Relaxed structures: amorphous In65Ge30Ga5 oxide

A learned potential made each cell by melting and quenching, and DFT then relaxed it at 0 K.

A cell of the glass, with its volume free (Ga2Ge11In24O61), relaxed in r2SCAN+rVV10:
98
Lattice="10.8843 0 0 0 10.8843 0 0 0 10.8843" pbc="T T T"
O 7.456 2.245 0.239
O 6.243 5.039 0.238
O 10.174 1.94 0.298
Ge 9.917 8.639 0.33
O 2.367 0.489 0.388
O 8.719 9.892 0.751
O 2.863 8.973 0.92
In 5.805 2.894 1.136
Ge 4.844 5.871 1.147
In 8.988 3.442 1.206
O 8.59 7.427 1.321
In 2.084 4.495 1.364
O 3.149 6.299 1.52
In 6.88 8.707 1.5
O 0.137 8.405 1.674
O 4.334 4.192 1.855
O 5.719 7.033 2.145
O 5.62 10.113 2.232
In 3.179 10.693 2.214
O 4.617 1.466 2.461
O 7.368 3.746 2.465
O 0.764 5.71 2.481
In 2.009 7.705 2.474
O 2.121 3.054 3.098
In 9.76 7.471 3.083
O 10.467 3.211 3.154
O 7.564 0.965 3.263
O 1.381 0.35 3.415
Ge 5.868 0.469 3.536
O 9.269 5.585 3.642
O 3.166 9.099 3.569
Ge 0.794 1.974 3.829
Ge 10.871 4.844 3.806
In 4.067 3.123 3.867
O 8.903 9.126 3.903
In 7.412 4.804 4.219
O 0.677 7.934 4.254
O 10.056 0.986 4.472
O 5.366 4.752 4.486
In 4.687 8.314 4.648
Ge 8.407 1.562 4.675
In 10.849 9.902 4.664
O 5.459 1.804 4.76
O 3.354 6.577 4.906
O 5.884 10.083 4.876
O 6.475 7.342 5.237
O 8.439 3.188 5.26
O 0.717 5.239 5.31
O 1.144 2.278 5.553
In 7.67 9.165 5.56
Ge 4.282 5.347 5.764
O 3.427 3.824 5.901
O 8.046 5.521 6.132
In 1.753 7.451 6.096
O 7.69 0.762 6.159
O 1.246 9.677 6.4
O 9.444 9.814 6.492
O 3.774 8.47 6.624
O 3.755 0.407 6.674
In 5.621 1.338 6.791
In 1.504 4.054 6.809
In 1.685 0.795 6.932
Ge 6.867 6.538 6.942
O 5.211 5.842 7.192
In 8.327 3.831 7.383
Ga 9.023 0.554 7.519
O 0.232 7.283 7.536
O 7.346 8.151 7.491
O 6.247 3.137 7.557
O 2.547 5.861 7.638
Ge 3.847 9.792 7.76
O 10.519 4.257 7.958
In 10.689 9.196 8.081
O 10.817 0.548 8.164
O 1.885 2.49 8.201
O 5.499 10.265 8.278
O 8.851 2.166 8.497
O 7.341 5.577 8.561
Ga 6.862 9.187 8.947
O 8.262 10.394 8.912
O 2.724 10.73 8.894
In 5.511 4.42 9.059
In 10.625 5.984 9.149
O 2.989 8.397 9.146
In 10.858 2.634 9.344
Ge 2.801 6.604 9.259
O 9.466 7.715 9.732
In 2.941 1.98 9.966
O 4.211 5.852 10.019
O 4.787 2.743 10.114
O 0.412 9.478 10.136
O 1.417 6.31 10.278
O 6.549 8.128 10.372
Ge 2.191 9.733 10.377
In 8.62 0.744 10.538
In 7.818 6.329 10.523
O 1.588 3.424 10.634
O 9.406 4.911 10.635

A cell of the glass, with its volume free (Ga2Ge11In24O61), relaxed in r2SCAN+rVV10:
98
Lattice="10.6958 0 0 0 10.6958 0 0 0 10.6958" pbc="T T T"
O 0.439 9.664 0.121
O 5.791 8.171 0.177
O 8.364 8.679 0.345
In 2.554 3.098 0.412
O 6.049 2.628 0.763
In 3.825 8.228 0.935
In 1.554 5.969 1.049
O 1.438 1.451 1.145
In 7.286 5.081 1.214
In 10.067 3.156 1.26
In 9.339 10.371 1.251
Ge 6.85 8.396 1.587
O 1.237 4.077 1.883
O 3.33 6.429 1.938
O 0.28 7.33 2.1
Ge 5.191 2.158 2.215
O 3.676 2.998 2.198
O 2.39 9.121 2.246
O 9.314 1.553 2.27
O 7.631 6.974 2.309
O 7.391 9.956 2.296
O 8.934 4.524 2.445
O 4.933 0.372 2.473
O 5.238 8.269 2.648
O 5.998 4.624 2.779
O 10.219 9.853 3.09
Ge 0.886 8.767 3.172
In 9.523 6.389 3.3
O 6.534 1.996 3.396
In 4.826 6.257 3.426
Ge 6.533 0.178 3.611
In 2.229 3.294 3.811
In 3.78 9.704 3.761
In 7.447 3.891 4.122
In 9.61 1.035 4.251
O 0.708 4.624 4.5
O 1.843 9.958 4.531
O 3.511 4.93 4.602
O 0.431 7.655 4.556
O 3.613 1.894 4.662
O 7.83 0.174 4.842
O 0.797 1.78 4.83
O 5.5 10.03 4.826
O 8.655 5.515 4.955
O 3.385 7.88 4.994
In 1.887 6.175 5.22
O 8.804 2.732 5.31
O 5.743 6.336 5.3
Ge 1.346 0.384 5.788
O 6.181 3.554 5.78
O 8.32 8.108 5.938
In 10.064 4.294 6.124
Ga 4.791 4.865 6.118
Ge 3.871 1.933 6.374
In 6.798 9.457 6.38
O 10.509 10.391 6.41
In 7.417 6.286 6.542
In 10.346 8.196 6.484
In 7.325 2.107 6.826
Ge 3.447 8.037 6.767
O 0.407 6.224 6.861
O 2.565 0.825 6.963
O 5.217 1.086 7.125
O 3.78 3.536 7.124
O 3.177 6.279 7.065
O 1.89 8.727 7.321
O 0.978 3.631 7.458
O 4.899 8.739 7.507
O 7.62 0.157 7.59
O 8.535 4.827 7.569
O 5.622 5.436 7.757
O 9.43 2.153 7.914
In 9.467 0.044 8.427
In 1.738 5.379 8.429
O 7.32 7.644 8.427
O 9.901 8.58 8.644
Ge 0.228 2.599 8.66
O 6.77 2.83 8.802
In 4.604 0.314 9.021
O 0.799 0.92 9.031
In 4.82 3.826 9.08
In 5.383 7.035 9.118
Ga 7.858 4.559 9.227
In 1.477 8.409 9.359
Ge 8.638 7.659 9.616
O 3.723 2.095 9.675
O 3.405 7.502 9.708
O 3.073 4.756 9.941
O 0.803 6.542 9.914
O 6.277 0.31 10.144
O 0.469 3.499 10.126
O 6.199 5.207 10.147
O 2.979 10.067 10.101
O 8.738 6.02 10.225
O 8.832 0.891 10.304
Ge 7.226 1.809 10.3
Ge 1.548 0.311 10.579
O 8.327 3.406 10.679

A cell of the glass, with its volume free (Ga2Ge11In24O61), relaxed in r2SCAN+rVV10:
98
Lattice="10.8186 0 0 0 10.8186 0 0 0 10.8186" pbc="T T T"
O 4.147 2.094 0.29
O 3.957 9.96 0.334
O 9.46 3.209 0.394
In 7.726 2.053 0.643
O 9.192 6.045 0.671
In 4.719 7.948 0.726
O 6.365 0.338 0.785
In 10.211 7.978 0.819
O 1.755 0.563 0.91
In 2.173 6.152 0.945
In 1.884 2.629 0.991
In 7.174 5.697 1.11
Ge 9.977 4.572 1.288
O 10.452 10.078 1.294
O 4.158 5.583 1.429
O 8.272 8.684 1.407
O 6.574 3.701 1.523
O 0.871 4.556 1.494
Ga 2.772 10.164 1.851
O 3.013 8.219 1.99
O 6.17 7.237 2.15
O 0.651 7.165 2.545
O 8.235 1.45 2.596
O 2.951 3.459 2.777
O 4.026 0.288 2.918
In 6.071 0.54 2.934
O 9.249 4.621 2.892
Ge 7.438 8.247 2.902
In 10.143 0.462 2.989
O 0.611 2.115 2.983
O 1.551 9.853 3.346
In 7.658 3.384 3.542
In 4.389 5.009 3.506
Ge 2.079 8.04 3.634
O 7.001 9.735 3.715
Ge 1.736 3.065 4.005
O 6.442 5.003 4.007
In 10.332 6.186 4.022
O 8.535 7.404 3.956
O 2.792 6.407 4.076
O 6.164 1.952 4.428
O 9.65 10.03 4.524
O 3.429 8.832 4.731
In 3.006 0.066 4.763
O 0.868 4.39 4.85
O 6.181 7.721 5.066
O 0.754 7.853 5.053
O 2.473 2.045 5.215
O 8.633 2.626 5.304
O 3.845 4.409 5.448
O 9.34 5.421 5.619
In 7.387 6.099 5.61
Ge 0.099 9.442 5.599
In 7.717 9.231 5.775
Ge 7.213 1.755 5.912
Ga 4.562 7.972 5.86
In 2.318 5.718 6.075
O 1.382 10.508 6.061
O 4.47 0.547 6.293
In 4.233 2.697 6.493
In 10.219 3.759 6.472
O 7.36 0.209 6.63
O 6.276 2.843 6.912
O 8.278 7.63 7.043
O 9.909 9.562 7.049
O 3.497 7.09 7.12
O 6.248 5.764 7.293
O 5.464 8.902 7.301
O 10.546 1.902 7.37
O 1.467 4.566 7.623
Ge 4.617 10.376 7.741
O 0.488 7.323 7.785
In 1.311 0.668 7.932
Ge 9.728 8.034 7.991
O 2.83 2.121 8.106
O 9.05 4.187 8.166
O 3.002 9.976 8.268
In 6.97 4.207 8.406
O 4.345 4.193 8.562
In 5.299 6.99 8.623
Ge 2.622 3.791 8.684
In 2.028 8.188 8.935
O 5.482 0.394 9.027
In 9.467 2.384 9.116
O 0.7 10.016 9.367
O 7.275 2.515 9.546
O 9.218 8.349 9.645
O 3.63 7.137 9.931
O 0.57 1.865 10.033
O 6.224 5.454 10.101
O 6.171 8.357 10.084
O 9.083 0.517 10.293
O 2.499 4.147 10.419
In 7.735 9.657 10.363
Ge 4.835 0.562 10.646
O 1.043 7.372 10.614
Ge 0.197 0.214 10.706
In 4.753 4.089 10.782

A cell of the glass, with its volume free (Ga2Ge11In24O61), relaxed in r2SCAN+rVV10:
98
Lattice="10.8591 0 0 0 10.8591 0 0 0 10.8591" pbc="T T T"
In 1.387 8.582 0.103
O 6.247 3.121 0.226
In 7.205 5.249 0.564
O 3.442 9.602 0.806
O 0.638 10.328 0.799
O 0.06 2.287 0.909
In 4.66 7.472 0.889
In 4.331 2.524 1.001
O 3.703 4.556 1.141
O 6.136 9.038 1.103
In 8.875 2.463 1.211
In 1.835 5.666 1.287
O 5.089 0.49 1.421
O 8.571 0.452 1.668
O 0.658 7.27 1.796
Ge 10.062 10.307 1.758
O 8.458 4.336 1.919
O 6.108 6.31 2.206
Ge 3.544 10.735 2.236
O 2.777 1.453 2.284
O 9.147 8.905 2.349
O 3.444 6.909 2.518
O 1.282 4.207 2.691
In 7.222 9.929 2.654
In 0.842 2.068 2.865
O 5.227 3.18 2.912
In 4.352 5.054 3.17
O 0.038 0.11 3.275
In 10.166 7.432 3.394
O 9.532 2.46 3.505
O 3.262 9.795 3.665
Ge 6.651 6.864 3.81
O 8.321 6.358 3.912
In 8.847 4.385 4.145
O 6.528 8.564 4.163
In 2.853 7.75 4.32
O 5.082 0.721 4.376
Ge 1.313 4.656 4.405
O 7.921 10.83 4.446
Ge 5.487 2.392 4.474
O 10.714 5.646 4.636
O 2.785 5.539 4.703
O 0.875 8.234 4.676
Ge 8.636 1.522 4.765
O 7.255 2.685 4.76
O 5.514 5.911 4.752
O 1.12 3.01 4.975
In 0.028 10.154 5.2
O 9.346 8.532 5.285
O 4.55 3.328 5.584
In 3.915 10.51 5.739
O 9.92 1.104 5.908
O 3.442 8.534 6.11
In 7.641 9.312 6.138
O 9.178 3.82 6.168
O 1.766 0.063 6.344
In 10.75 7.403 6.476
In 5.196 4.906 6.715
In 0.099 2.719 6.843
O 5.742 9.823 6.835
O 7.016 5.74 7.192
O 7.842 0.199 7.415
O 10.65 9.42 7.39
O 4.296 0.841 7.512
O 1.577 6.683 7.509
Ga 8.576 4.777 7.679
O 9.624 6.311 7.823
Ge 6.059 0.427 7.887
O 1.873 2.785 7.917
Ge 1.12 10.441 7.938
O 6.476 2.233 7.99
O 4.488 6.424 8.024
In 3.196 7.982 8.095
O 7.982 8.432 8.235
Ga 3.57 2.296 8.35
O 4.528 3.845 8.473
O 10.343 3.744 8.611
O 0.186 0.871 8.735
In 6.396 7.111 8.8
In 0.444 5.615 8.897
In 9.065 0.159 9.034
O 2.153 9.552 9.032
O 7.758 4.387 9.369
Ge 7.039 2.79 9.536
Ge 9.107 7.988 9.609
O 6.012 0.303 9.705
O 4.919 8.655 9.651
In 3.732 5.159 9.796
In 1.019 2.562 9.937
O 10.786 7.453 9.877
O 8.455 1.853 10.074
O 3.142 2.01 10.186
O 1.632 4.635 10.277
O 7.98 6.927 10.406
O 9.204 9.563 10.418
O 5.521 6.033 10.474
O 2.807 7.028 10.586
Ge 5.179 10.05 10.798

A cell of the glass, with its volume free (GaGe12In25O63), relaxed in r2SCAN+rVV10:
101
Lattice="10.9551 0 0 0 10.9551 0 0 0 10.9551" pbc="T T T"
O 4.479 6.986 0.045
O 1.699 5.586 0.25
Ge 0.874 7.294 0.315
O 7.591 8.14 0.339
O 5.093 9.466 0.348
In 6.22 0.284 0.531
In 1.048 3.571 0.576
O 10.687 8.798 0.597
Ge 3.701 8.507 0.933
O 5.016 1.983 1.121
O 10.007 0.904 1.18
O 7.459 5.438 1.159
In 0.995 10.908 1.185
O 2.116 1.809 1.268
Ge 9.135 2.386 1.295
In 5.985 3.959 1.315
O 3.916 4.476 1.445
O 10.243 3.711 1.716
O 2.972 10.067 1.739
Ge 7.611 7.182 1.835
O 0.951 7.111 2.107
O 9.248 6.72 2.371
In 2.646 5.831 2.478
O 3.613 7.701 2.532
O 6.556 0.252 2.567
In 3.535 2.613 2.617
O 7.927 2.858 2.565
O 1.849 3.871 2.875
In 10.353 8.383 2.905
O 6.271 6.935 3.006
O 8.158 8.878 2.989
O 0.412 10.165 3.036
In 9.076 4.788 3.086
O 5.674 4.115 3.504
In 3.43 9.611 3.696
Ge 7.016 9.96 3.748
In 6.519 1.985 3.93
O 4.469 1.761 4.248
Ge 6.213 5.663 4.238
O 5.444 9.39 4.342
Ga 0.608 0.122 4.604
O 10.796 1.804 4.621
In 0.998 3.563 4.701
O 7.849 5.351 4.748
O 2.384 5.668 4.742
O 2.417 0.151 4.821
O 10.314 4.7 4.76
O 0.257 7.951 4.809
O 7.578 0.223 4.905
Ge 1.759 7.194 5.337
O 3.105 8.339 5.358
O 7.579 2.761 5.633
O 5.151 6.118 5.579
In 9.157 1.139 5.906
O 10.382 10.413 5.883
In 3.524 1.355 6.157
O 2.369 3.252 6.248
O 7.208 8.109 6.157
In 5.127 8.407 6.227
In 9.118 4.442 6.405
In 3.773 4.834 6.503
O 4.895 10.843 6.82
O 4.952 3.026 6.942
In 10.739 8.665 6.872
O 1.219 7.04 6.991
Ge 6.667 2.858 7.177
O 9.315 6.473 7.265
O 9.796 2.394 7.401
O 0.127 4.707 7.619
Ge 7.928 7.678 7.655
O 1.944 1.171 7.765
O 7.184 1.299 7.89
O 7.59 4.15 7.895
O 1.484 9.415 7.899
Ge 5.932 0.015 8.221
In 1.156 3.054 8.242
O 4.443 8.289 8.172
O 3.258 5.663 8.302
O 9.229 8.679 8.342
Ge 10.447 5.963 8.648
In 2.538 7.674 8.568
O 6.791 9.508 8.584
O 7.028 6.738 8.823
Ge 1.179 10.882 8.758
O 10.421 10.897 9.133
In 9.187 1.677 9.345
O 0.502 7.184 9.433
O 5.132 0.724 9.615
O 2.665 3.31 9.814
In 5.81 8.089 9.849
In 7.614 4.946 9.936
O 0.036 2.643 9.957
O 9.579 5.46 10.037
O 5.697 4.237 10.193
O 2.039 0.021 10.273
In 3.782 5.096 10.262
In 9.108 9.444 10.326
O 7.977 0.182 10.431
In 3.476 1.559 10.534
O 2.304 8.275 10.736
O 8.166 2.857 10.817

A cell of the glass, with its volume free (Ga2Ge11In24O61), relaxed in r2SCAN+rVV10:
98
Lattice="10.9465 0 0 0 10.9465 0 0 0 10.9465" pbc="T T T"
O 10.241 6.541 0.095
O 9.25 1.169 0.217
Ge 10.857 4.932 0.244
In 0.365 1.017 0.282
In 3.124 3.178 0.474
O 0.408 9.701 0.46
O 3.219 10.491 0.496
O 6.444 2.837 0.666
In 8.315 6.943 0.729
O 5.86 5.777 1.212
In 2.416 6.419 1.197
In 8.098 10.754 1.187
O 6 10.927 1.169
Ge 6.813 4.308 1.548
O 8.401 4.961 1.582
O 0.255 4.289 1.829
O 3.407 4.752 1.771
O 3.652 2.18 2.34
O 0.646 1.133 2.35
O 3.885 7.618 2.405
O 6.972 7.973 2.393
In 0.123 8.889 2.392
In 5.701 1.591 2.514
O 7.824 1.273 2.741
Ga 5.485 6.853 2.738
O 9.538 7.312 2.729
O 1.214 7.092 2.751
O 9.151 9.818 2.854
In 2.645 0.467 3.003
O 6.186 3.596 3.069
In 10.762 5.449 3.432
Ge 8.281 8.371 3.533
O 1.743 9.659 3.528
In 3.58 4.161 3.678
O 4.681 0.301 3.937
Ga 10.939 1.939 3.88
In 2.814 7.956 4.107
O 5.173 5.788 4.211
Ge 8.108 0.759 4.381
O 10.105 3.477 4.391
O 1.8 4.876 4.378
O 7.214 10.115 4.511
O 1.763 1.74 4.632
O 9.761 0.775 4.991
In 6.45 4.262 5
O 8.024 7.548 5.046
Ge 5.491 10.231 5.149
O 4.548 8.752 5.197
O 7.148 1.95 5.287
O 4.533 3.402 5.379
O 10.346 5.989 5.412
O 10.421 8.688 6.023
O 2.416 7.3 6.081
Ge 9.378 7.301 6.191
Ge 1.782 1.297 6.339
In 1.448 5.462 6.285
In 9.66 3.783 6.431
O 7.758 4.686 6.431
O 1.05 10.689 6.486
O 5.707 10.763 6.779
Ge 3.975 3.142 7.023
O 3.331 1.494 7.081
O 0.525 2.237 7.142
In 1.214 8.729 7.14
In 4.488 7.939 7.234
In 10.116 0.407 7.292
In 6.818 1.432 7.317
O 6.53 8.042 7.339
O 2.712 4.209 7.525
O 8.863 2.108 7.634
O 0.056 4.823 7.648
O 8.966 6.891 7.81
O 5.471 2.988 7.88
In 7.117 5.955 8.048
O 4.954 6.029 8.055
O 3.007 9.084 8.13
O 8.974 9.922 8.377
In 1.138 3.551 8.868
In 7.202 8.986 9.005
O 0.483 8.414 9.114
O 0.088 0.143 9.268
O 6.863 1.444 9.414
O 7.165 4.176 9.497
O 5.38 9.721 9.665
In 8.586 2.593 9.795
Ge 5.762 2.938 9.8
Ge 10.21 9.546 9.769
O 6.966 7.071 10.033
O 10.288 3.644 10.116
O 4.474 4.159 10.144
In 2.332 9.124 10.104
In 4.974 6.194 10.158
O 4.477 1.663 10.328
O 1.757 2.179 10.3
O 1.601 5.004 10.556
O 3.315 7.36 10.576
O 8.721 9.118 10.823
Ge 4.821 10.922 10.766
